Relaxed structures from a DFT study of Mg on Si's site at the 90° Shockley partial in Si (Fd-3m)

They can include metastable forms and reference structures, such as a clean host or a free molecule. Learned potentials proposed many of the starting structures, and made any amorphous part.

The defect in the dipole's cell (MgSi575), relaxed in r2SCAN:
576
Lattice="18.8602 -18.9094 0.0129 21.0645 18.9094 -0.0214 0 0 15.3992" pbc="T T T"
Si 19.637 -16.151 0.023
Si 21.83 -15.362 0.016
Si 15.066 -12.999 0.02
Si 21.738 -13.007 0.011
Si 17.287 -12.203 0.022
Si 23.918 -12.156 0.013
Si 10.534 -9.867 0.014
Si 17.255 -9.839 0.029
Si 19.522 -6.676 0.007
Si 8.259 -5.885 0.012
Si 15.077 -5.902 0.015
Si 21.752 -5.892 0.002
Si 28.348 -5.928 0.018
Si 28.391 -3.584 0.027
Si 8.186 -3.512 0
Si 15.17 -3.532 0.004
Si 21.857 -3.533 0.004
Si 3.68 -2.759 0.022
Si 24.093 -2.746 -0.003
Si 17.737 -0.389 0.005
Si 1.081 0.395 0.032
Si 34.013 2.703 0.016
Si 7.339 2.79 0.001
Si 20.26 2.754 0.003
Si 13.743 2.894 0.016
Si 29.33 3.431 0.046
Si 22.51 3.548 0.003
Si 36.222 3.546 0.008
Si 15.952 3.606 0.006
Si 29.357 5.828 0.022
Si 16.014 5.941 0.009
Si 22.616 5.906 0.003
Si 31.603 6.641 0
Si 18.225 6.711 0.002
Si 24.861 6.68 0.007
Si 24.89 9.046 0.004
Si 11.646 9.062 -0.011
Si 18.248 9.056 0.005
Si 13.851 9.825 0.024
Si 20.455 9.849 -0.001
Si 27.125 9.828 0.016
Si 20.422 12.204 -0.003
Si 27.103 12.203 0.003
Si 16.022 12.939 -0.012
Si 22.631 12.994 -0.004
Si 22.537 15.353 -0.006
Si 18.105 16.132 -0.01
Si 3.348 -0.4 0.083
Si 7.63 0.427 0.072
Si 13.828 12.158 0.056
Si 30.602 -2.855 0.155
Si 13.349 0.611 0.263
Si 31.138 -0.612 0.659
Si 11.135 0.616 1.255
Si 33.339 -0.615 1.658
Si 20.712 -9.882 1.756
Si 11.721 -3.427 1.806
Si 10.577 2.867 1.759
Si 16.319 -16.151 1.947
Si 18.52 -15.343 1.948
Si 18.407 -12.985 1.95
Si 25.023 -12.959 1.921
Si 13.889 -12.261 1.943
Si 20.624 -12.209 1.935
Si 13.872 -9.865 1.921
Si 27.191 -9.818 1.904
Si 29.408 -9.096 1.925
Si 9.427 -9.043 1.945
Si 22.853 -9.026 1.905
Si 29.402 -6.776 1.931
Si 22.847 -6.672 1.924
Si 9.436 -6.638 1.932
Si 18.414 -5.873 1.926
Si 25.061 -5.899 1.918
Si 11.688 -5.826 1.871
Si 18.514 -3.515 1.919
Si 25.151 -3.546 1.924
Si 33.75 -2.903 1.926
Si 14.059 -2.703 1.909
Si 20.774 -2.74 1.925
Si 21.05 -0.39 1.907
Si 27.617 -0.424 1.882
Si 23.323 0.398 1.86
Si 37.708 0.399 1.916
Si 23.622 2.746 1.916
Si 4.074 2.757 1.936
Si 16.966 2.757 1.936
Si 32.727 3.38 1.931
Si 19.193 3.547 1.932
Si 25.916 3.494 1.914
Si 6.224 3.608 1.905
Si 12.711 3.729 1.92
Si 32.714 5.796 1.921
Si 19.296 5.902 1.928
Si 25.987 5.87 1.921
Si 12.733 6.037 1.93
Si 14.948 6.739 1.933
Si 21.52 6.698 1.928
Si 8.341 6.769 1.86
Si 28.264 9.029 1.94
Si 14.955 9.066 1.944
Si 21.554 9.058 1.927
Si 17.153 9.847 1.929
Si 23.779 9.846 1.927
Si 17.118 12.19 1.927
Si 23.755 12.21 1.924
Si 19.31 12.988 1.923
Si 25.979 13.007 1.928
Si 19.212 15.338 1.915
Si 21.397 16.142 1.917
Si 21.08 18.5 1.928
Si 16.111 -9.081 1.957
Si 16.177 -6.699 1.951
Si 31.594 -6.013 2.02
Si 4.834 -3.536 1.95
Si 27.366 -2.781 1.953
Si 7.058 -2.708 1.958
Si 14.53 -0.375 2.009
Si 4.479 0.411 2.003
Si 16.747 0.403 1.96
Si 30.381 2.646 2.03
Si 28.249 6.629 1.961
Si 31.576 -3.689 2.088
Si 6.792 -0.341 2.108
Si 29.813 0.339 2.321
Si 11.233 -0.343 3.462
Si 34.241 0.318 3.679
Si 9.466 3.684 3.694
Si 23.891 -9.851 3.848
Si 26.09 -9.066 3.836
Si 26.094 -6.738 3.846
Si 12.794 -6.635 3.826
Si 19.589 -6.512 3.831
Si 21.794 -5.823 3.846
Si 21.894 -3.487 3.845
Si 10.66 -2.65 3.754
Si 24.109 -2.717 3.845
Si 24.314 -0.374 3.822
Si 36.561 -0.421 3.785
Si 1.102 0.404 3.849
Si 26.528 0.387 3.774
Si 33.964 2.677 3.831
Si 13.684 2.782 3.827
Si 22.524 3.542 3.843
Si 36.182 3.494 3.84
Si 22.628 5.906 3.847
Si 9.448 6.008 3.763
Si 24.875 6.684 3.844
Si 18.237 9.039 3.849
Si 24.908 9.06 3.846
Si 20.413 12.194 3.848
Si 27.146 12.251 3.848
Si 22.62 12.984 3.847
Si 22.519 15.34 3.842
Si 18.108 16.143 3.839
Si 19.643 -16.146 3.873
Si 21.83 -15.343 3.873
Si 15.027 -13.064 3.865
Si 21.734 -12.991 3.865
Si 17.228 -12.262 3.87
Si 23.925 -12.193 3.857
Si 10.545 -9.872 3.865
Si 17.122 -9.94 3.889
Mg 19.482 -9.051 3.87
Si 12.773 -9.036 3.851
Si 28.31 -6.039 3.852
Si 15.057 -5.874 3.864
Si 8.323 -5.805 3.865
Si 28.333 -3.731 3.861
Si 34.817 -3.613 3.88
Si 15.13 -3.496 3.869
Si 8.311 -3.39 3.855
Si 3.655 -2.768 3.866
Si 17.423 -2.744 3.863
Si 3.333 -0.408 3.872
Si 17.725 -0.392 3.92
Si 13.431 0.424 3.9
Si 19.997 0.398 3.869
Si 26.993 2.71 3.876
Si 20.273 2.75 3.853
Si 7.293 2.893 3.857
Si 15.9 3.555 3.856
Si 29.356 5.823 3.917
Si 15.991 5.907 3.858
Si 31.607 6.633 3.857
Si 18.207 6.688 3.851
Si 11.641 6.773 3.851
Si 11.641 9.093 3.857
Si 13.858 9.816 3.877
Si 20.445 9.838 3.852
Si 27.147 9.859 3.856
Si 13.842 12.138 3.909
Si 16.02 12.954 3.861
Si 30.468 -2.871 4.024
Si 29.326 3.426 3.98
Si 7.702 0.602 4.124
Si 29.911 -0.62 4.529
Si 9.906 0.607 5.123
Si 27.697 -0.611 5.521
Si 10.444 2.851 5.627
Si 11.711 -3.437 5.739
Si 33.411 -0.44 5.718
Si 37.693 0.387 5.707
Si 8.355 6.749 5.714
Si 21.101 18.506 5.744
Si 16.291 -16.166 5.789
Si 18.5 -15.365 5.798
Si 18.392 -13.009 5.793
Si 25.021 -12.945 5.796
Si 20.618 -12.257 5.812
Si 13.929 -12.215 5.788
Si 13.877 -9.837 5.797
Si 27.197 -9.827 5.756
Si 16.103 -9.069 5.793
Si 29.402 -9.065 5.791
Si 9.425 -9.049 5.792
Si 22.812 -9.047 5.779
Si 16.189 -6.697 5.768
Si 22.816 -6.696 5.776
Si 29.398 -6.743 5.8
Si 9.434 -6.648 5.787
Si 31.603 -6.003 5.842
Si 18.432 -5.894 5.769
Si 25.031 -5.938 5.773
Si 11.682 -5.835 5.764
Si 4.819 -3.553 5.782
Si 25.095 -3.601 5.775
Si 18.53 -3.534 5.786
Si 27.304 -2.894 5.767
Si 33.705 -2.8 5.786
Si 7.028 -2.711 5.772
Si 14.019 -2.698 5.817
Si 20.786 -2.745 5.775
Si 21.067 -0.395 5.789
Si 4.318 0.404 5.824
Si 16.589 0.409 5.843
Si 23.306 0.41 5.771
Si 4.078 2.768 5.786
Si 16.954 2.751 5.782
Si 23.6 2.758 5.78
Si 19.189 3.54 5.774
Si 25.875 3.53 5.781
Si 32.851 3.5 5.79
Si 6.233 3.629 5.802
Si 12.657 3.583 5.753
Si 12.702 5.928 5.761
Si 19.295 5.899 5.775
Si 25.971 5.895 5.78
Si 32.775 5.874 5.78
Si 14.914 6.696 5.783
Si 21.522 6.689 5.773
Si 28.227 6.664 5.811
Si 14.938 9.035 5.798
Si 21.555 9.049 5.773
Si 28.255 9.049 5.788
Si 17.145 9.816 5.775
Si 23.78 9.834 5.773
Si 17.121 12.157 5.772
Si 23.751 12.199 5.769
Si 19.306 12.987 5.771
Si 25.972 12.992 5.771
Si 19.215 15.343 5.766
Si 21.404 16.144 5.768
Si 31.579 -3.681 5.897
Si 6.527 -0.376 5.884
Si 14.266 -0.336 5.946
Si 30.629 2.675 5.892
Si 20.682 -9.945 5.995
Si 31.228 0.367 6.177
Si 9.813 -0.375 7.309
Si 26.778 0.333 7.537
Si 10.409 -2.683 7.596
Si 24.455 -0.406 7.638
Si 34.516 0.367 7.602
Si 9.463 3.675 7.587
Si 9.441 5.998 7.64
Si 19.636 -16.157 7.723
Si 21.832 -15.374 7.734
Si 15.063 -13.002 7.719
Si 21.743 -13.025 7.737
Si 17.285 -12.208 7.724
Si 23.916 -12.159 7.709
Si 10.527 -9.868 7.728
Si 17.243 -9.844 7.716
Si 23.917 -9.814 7.713
Si 12.755 -9.056 7.714
Si 26.123 -9.034 7.688
Si 12.815 -6.67 7.675
Si 19.522 -6.683 7.703
Si 26.132 -6.694 7.698
Si 8.26 -5.885 7.711
Si 15.077 -5.903 7.696
Si 21.749 -5.895 7.705
Si 28.345 -5.93 7.721
Si 28.389 -3.585 7.729
Si 34.809 -3.637 7.686
Si 8.186 -3.512 7.699
Si 15.17 -3.534 7.702
Si 21.855 -3.535 7.705
Si 3.681 -2.759 7.721
Si 17.439 -2.742 7.707
Si 24.091 -2.748 7.697
Si 17.739 -0.395 7.714
Si 36.724 -0.416 7.666
Si 1.081 0.391 7.732
Si 19.979 0.404 7.693
Si 27.023 2.693 7.667
Si 34.012 2.701 7.716
Si 7.338 2.79 7.702
Si 20.26 2.753 7.704
Si 13.743 2.893 7.715
Si 29.329 3.43 7.748
Si 22.51 3.548 7.705
Si 36.221 3.543 7.708
Si 15.952 3.606 7.704
Si 29.356 5.827 7.724
Si 16.015 5.941 7.707
Si 22.616 5.905 7.704
Si 31.602 6.64 7.703
Si 11.645 6.74 7.681
Si 18.225 6.711 7.701
Si 24.861 6.679 7.707
Si 24.891 9.046 7.704
Si 11.646 9.062 7.688
Si 18.249 9.056 7.702
Si 13.851 9.825 7.723
Si 20.456 9.849 7.697
Si 27.126 9.828 7.716
Si 20.422 12.204 7.696
Si 27.103 12.203 7.702
Si 16.022 12.938 7.688
Si 22.631 12.994 7.695
Si 22.537 15.353 7.694
Si 18.105 16.131 7.69
Si 19.467 -9.045 7.752
Si 3.349 -0.401 7.784
Si 7.629 0.426 7.772
Si 13.828 12.158 7.756
Si 30.601 -2.855 7.857
Si 13.349 0.611 7.961
Si 31.137 -0.612 8.363
Si 11.135 0.615 8.953
Si 33.34 -0.608 9.363
Si 11.72 -3.426 9.506
Si 10.578 2.866 9.458
Si 16.321 -16.149 9.645
Si 18.523 -15.349 9.648
Si 18.416 -12.992 9.645
Si 25.021 -12.957 9.621
Si 13.892 -12.257 9.642
Si 20.623 -12.2 9.642
Si 13.883 -9.864 9.635
Si 27.197 -9.82 9.609
Si 16.125 -9.066 9.645
Si 29.413 -9.095 9.626
Si 22.802 -9.035 9.628
Si 29.404 -6.775 9.631
Si 16.166 -6.688 9.639
Si 22.836 -6.685 9.629
Si 9.435 -6.638 9.632
Si 18.413 -5.903 9.631
Si 25.053 -5.906 9.622
Si 11.689 -5.825 9.569
Si 25.143 -3.554 9.625
Si 4.834 -3.537 9.65
Si 18.518 -3.538 9.636
Si 33.751 -2.897 9.629
Si 14.058 -2.704 9.606
Si 20.77 -2.747 9.627
Si 21.047 -0.396 9.611
Si 27.613 -0.427 9.583
Si 23.319 0.393 9.561
Si 37.709 0.4 9.616
Si 4.08 2.745 9.645
Si 23.62 2.742 9.617
Si 16.965 2.761 9.635
Si 32.73 3.383 9.633
Si 19.192 3.549 9.631
Si 25.913 3.491 9.615
Si 6.225 3.608 9.606
Si 12.712 3.729 9.619
Si 32.716 5.798 9.624
Si 19.296 5.903 9.627
Si 25.985 5.867 9.622
Si 12.735 6.036 9.629
Si 14.949 6.74 9.632
Si 21.52 6.699 9.627
Si 8.341 6.768 9.561
Si 28.257 9.028 9.643
Si 14.958 9.066 9.641
Si 21.554 9.058 9.626
Si 17.156 9.847 9.627
Si 23.778 9.846 9.626
Si 17.119 12.189 9.626
Si 23.755 12.21 9.624
Si 19.31 12.987 9.622
Si 25.979 13.007 9.627
Si 19.212 15.337 9.615
Si 21.397 16.14 9.617
Si 21.08 18.498 9.629
Si 20.595 -9.842 9.658
Si 9.417 -9.043 9.651
Si 31.597 -6.012 9.72
Si 27.36 -2.784 9.655
Si 7.059 -2.71 9.657
Si 14.529 -0.374 9.708
Si 4.483 0.402 9.707
Si 16.745 0.408 9.661
Si 30.382 2.645 9.732
Si 28.246 6.628 9.662
Si 31.578 -3.688 9.79
Si 6.795 -0.345 9.808
Si 29.809 0.338 10.022
Si 11.233 -0.342 11.161
Si 34.252 0.335 11.379
Si 9.47 3.682 11.394
Si 26.092 -9.066 11.535
Si 26.096 -6.739 11.546
Si 12.792 -6.633 11.526
Si 21.85 -3.544 11.548
Si 24.077 -2.756 11.545
Si 10.659 -2.65 11.454
Si 24.296 -0.402 11.522
Si 36.565 -0.419 11.486
Si 1.103 0.401 11.548
Si 26.513 0.371 11.474
Si 33.984 2.701 11.53
Si 13.684 2.782 11.526
Si 22.522 3.542 11.543
Si 36.208 3.53 11.539
Si 22.626 5.906 11.546
Si 9.45 6.006 11.462
Si 24.873 6.684 11.544
Si 11.643 6.772 11.55
Si 18.238 9.039 11.549
Si 24.904 9.06 11.546
Si 20.413 12.194 11.548
Si 27.145 12.251 11.548
Si 22.62 12.983 11.547
Si 22.518 15.339 11.542
Si 18.11 16.145 11.539
Si 19.645 -16.149 11.573
Si 21.831 -15.346 11.574
Si 15.06 -13.013 11.563
Si 21.731 -12.994 11.568
Si 17.283 -12.215 11.567
Si 23.921 -12.19 11.557
Si 10.542 -9.873 11.566
Si 17.255 -9.849 11.566
Si 23.891 -9.847 11.55
Si 19.477 -9.053 11.562
Si 12.771 -9.034 11.552
Si 19.52 -6.694 11.552
Si 28.312 -6.039 11.551
Si 15.055 -5.872 11.564
Si 21.745 -5.9 11.552
Si 8.323 -5.806 11.565
Si 28.333 -3.732 11.561
Si 34.819 -3.612 11.579
Si 15.128 -3.494 11.569
Si 8.311 -3.391 11.555
Si 3.655 -2.772 11.566
Si 17.421 -2.739 11.562
Si 3.334 -0.414 11.573
Si 17.723 -0.389 11.619
Si 13.43 0.424 11.6
Si 19.995 0.4 11.569
Si 26.984 2.699 11.576
Si 20.272 2.751 11.552
Si 7.296 2.893 11.556
Si 15.899 3.559 11.554
Si 29.352 5.82 11.617
Si 15.991 5.91 11.557
Si 31.604 6.632 11.557
Si 18.207 6.689 11.551
Si 11.651 9.092 11.553
Si 13.866 9.816 11.574
Si 20.445 9.838 11.551
Si 27.141 9.859 11.557
Si 13.845 12.138 11.608
Si 16.022 12.955 11.561
Si 30.467 -2.87 11.724
Si 29.321 3.421 11.68
Si 7.704 0.602 11.824
Si 29.909 -0.619 12.229
Si 9.907 0.607 12.824
Si 27.695 -0.613 13.22
Si 10.445 2.851 13.327
Si 27.214 -9.829 13.444
Si 11.71 -3.436 13.439
Si 33.415 -0.432 13.414
Si 37.696 0.394 13.406
Si 8.356 6.748 13.411
Si 21.102 18.508 13.444
Si 16.297 -16.157 13.49
Si 18.505 -15.358 13.496
Si 18.407 -12.999 13.495
Si 25.021 -12.943 13.495
Si 13.936 -12.208 13.488
Si 20.614 -12.205 13.495
Si 13.909 -9.832 13.476
Si 20.587 -9.848 13.469
Si 22.795 -9.053 13.477
Si 29.415 -9.064 13.485
Si 9.419 -9.049 13.488
Si 16.147 -9.05 13.493
Si 16.181 -6.682 13.481
Si 22.82 -6.706 13.476
Si 29.403 -6.742 13.497
Si 9.434 -6.648 13.487
Si 31.606 -6.001 13.54
Si 18.424 -5.898 13.477
Si 25.031 -5.94 13.471
Si 11.682 -5.833 13.465
Si 4.819 -3.554 13.482
Si 25.092 -3.604 13.474
Si 18.532 -3.538 13.475
Si 27.302 -2.895 13.465
Si 33.707 -2.794 13.482
Si 7.028 -2.712 13.471
Si 14.018 -2.698 13.518
Si 20.783 -2.745 13.475
Si 21.066 -0.396 13.486
Si 4.32 0.4 13.522
Si 16.585 0.417 13.538
Si 23.304 0.407 13.469
Si 4.082 2.763 13.481
Si 16.952 2.757 13.48
Si 23.599 2.756 13.478
Si 19.188 3.543 13.473
Si 25.873 3.528 13.479
Si 32.856 3.505 13.488
Si 6.235 3.63 13.499
Si 12.658 3.583 13.453
Si 12.703 5.928 13.461
Si 19.294 5.901 13.475
Si 25.969 5.894 13.479
Si 32.78 5.879 13.477
Si 14.915 6.696 13.483
Si 21.522 6.69 13.472
Si 28.224 6.664 13.51
Si 14.94 9.035 13.499
Si 21.553 9.05 13.473
Si 28.25 9.049 13.486
Si 17.146 9.815 13.476
Si 23.778 9.834 13.474
Si 17.122 12.156 13.471
Si 23.75 12.199 13.469
Si 19.306 12.986 13.471
Si 25.972 12.992 13.472
Si 19.216 15.344 13.466
Si 21.404 16.145 13.468
Si 31.582 -3.679 13.595
Si 6.528 -0.378 13.583
Si 14.265 -0.335 13.645
Si 30.633 2.677 13.589
Si 31.23 0.37 13.875
Si 9.814 -0.374 15.009
Si 26.779 0.334 15.236
Si 10.409 -2.683 15.297
Si 24.456 -0.405 15.336
Si 34.517 0.369 15.303
Si 9.463 3.676 15.286
Si 9.441 5.998 15.34
Si 23.94 -9.812 15.383
Si 12.765 -9.055 15.394
Si 19.478 -9.039 15.381
Si 26.138 -9.033 15.367
Si 12.816 -6.67 15.377
Si 26.138 -6.693 15.393
Si 34.81 -3.637 15.382
Si 17.436 -2.734 15.389
Si 36.725 -0.413 15.363
Si 19.979 0.406 15.389
Si 27.024 2.695 15.365
Si 11.645 6.74 15.38
